Relaxed surfaces of SiOS (C2)

Miller indices refer to the conventional cell with roughly a = 9.2 Å, b = 5.1 Å, c = 6.1 Å, beta = 117.4°. A slab's termination, or an adsorbate's site, needn't be the most stable one. Unless it was free, the lattice is the bulk crystal's, which may come from another functional.

A (001) slab (6 O, 6 S and 6 Si atoms), relaxed in r2SCAN:
18
Lattice="5.1093 0 0 -2.5547 4.6237 0 0 0 27.9429" pbc="T T F"
S 4.941 0 6.857
Si -0.003 1.364 8.482
O 1.433 2.104 8.483
O -1.122 2.52 8.482
Si 2.552 3.261 8.484
S 4.94 0.001 10.108
S 2.384 1.884 12.348
Si 2.553 0.519 13.973
Si 2.553 3.25 13.97
O -1.119 3.986 13.972
O 1.436 4.407 13.971
S 2.384 1.885 15.595
S -0.169 3.768 17.835
Si 2.552 0.508 19.459
O 3.987 1.249 19.461
O 1.433 1.665 19.46
Si -0.003 2.405 19.461
S -0.168 3.769 21.086
